Relaxed point defects in W4Al3B4 (Immm)

Each is one defect in a periodic cell, named by the atoms that it adds and removes. Nearby atoms may have rearranged, and its site needn't be the most stable one. Unless it was free, the lattice is the bulk crystal's, which may come from another functional.

One Al vacancy (Al26B36W36), relaxed in r2SCAN:
98
Lattice="0 0 9.2561 -4.7536 12.7403 -4.628 -19.0145 25.4806 0" pbc="T T T"
W -6.332 14.406 -3.085
B -7.915 16.094 -3.085
B -12.663 23.198 -3.085
Al -15.843 25.513 -3.085
W -17.43 29.627 -3.085
Al -20.581 32.575 -3.085
Al -12.836 19.759 -1.689
Al -7.914 12.764 -1.55
B -4.754 10.386 -1.545
B -7.919 15.104 -1.542
W -9.507 16.884 -1.544
B -12.675 22.171 -1.54
W -14.261 23.879 -1.526
W -17.431 27.152 -1.545
B -19.015 28.834 -1.542
Al -19.015 31.141 -1.539
W -22.17 34.092 -1.529
W -1.577 4.124 0.002
Al -4.754 7.092 0.02
B -4.754 9.409 0.002
W -6.333 11.11 -0.007
W -9.507 14.425 0.001
W -6.337 14.412 0.003
B -11.096 16.113 -0.004
B -7.919 16.113 -0.004
Al -11.136 18.451 -0.042
W -14.261 21.379 -0.01
B -15.846 23.153 -0.001
B -12.676 23.153 -0.001
Al -19.015 25.493 0.003
Al -15.854 25.504 0.007
B -19.015 27.843 0.01
W -17.438 29.604 0.002
Al -20.44 32.499 0.146
Al -3.15 5.665 1.543
W -6.348 8.645 1.543
B -4.754 10.412 1.543
Al -7.925 12.773 1.543
B -11.09 15.119 1.543
B -7.924 15.119 1.543
W -9.507 16.909 1.543
Al -12.694 19.834 1.543
B -15.841 22.148 1.543
B -12.681 22.148 1.543
W -17.435 23.825 1.543
W -14.261 23.843 1.543
W -17.436 27.146 1.543
B -19.015 28.897 1.543
W -22.174 34.126 1.543
Al -20.44 32.499 2.939
W -1.577 4.124 3.084
Al -4.754 7.092 3.066
B -4.754 9.409 3.084
W -6.333 11.11 3.092
W -9.507 14.425 3.085
W -6.337 14.412 3.083
B -11.096 16.113 3.089
B -7.919 16.113 3.089
Al -11.136 18.451 3.127
W -14.261 21.379 3.096
B -15.846 23.153 3.086
B -12.676 23.153 3.086
Al -19.015 25.493 3.082
Al -15.854 25.504 3.078
B -19.015 27.843 3.075
W -17.438 29.604 3.084
Al -3.125 5.711 4.586
W -6.352 8.612 4.614
B -4.754 10.386 4.63
Al -7.914 12.764 4.635
B -11.096 15.104 4.627
B -7.919 15.104 4.627
W -9.507 16.884 4.629
B -15.847 22.171 4.625
B -12.675 22.171 4.625
W -17.435 23.85 4.621
W -14.261 23.879 4.612
W -17.431 27.152 4.631
B -19.015 28.834 4.627
Al -19.015 31.141 4.624
W -22.17 34.092 4.614
Al -12.836 19.759 4.774
W -1.584 4.146 6.171
Al -4.754 7.06 6.171
B -4.754 9.385 6.171
W -6.334 11.084 6.171
W -9.507 14.412 6.171
B -11.1 16.094 6.171
Al -11.111 18.406 6.171
W -14.261 21.504 6.171
B -15.858 23.198 6.171
Al -19.015 25.498 6.171
B -19.015 27.841 6.171
W -6.352 8.612 7.727
B -11.096 15.104 7.714
B -15.847 22.171 7.716
W -17.435 23.85 7.72
Al -3.125 5.711 7.755
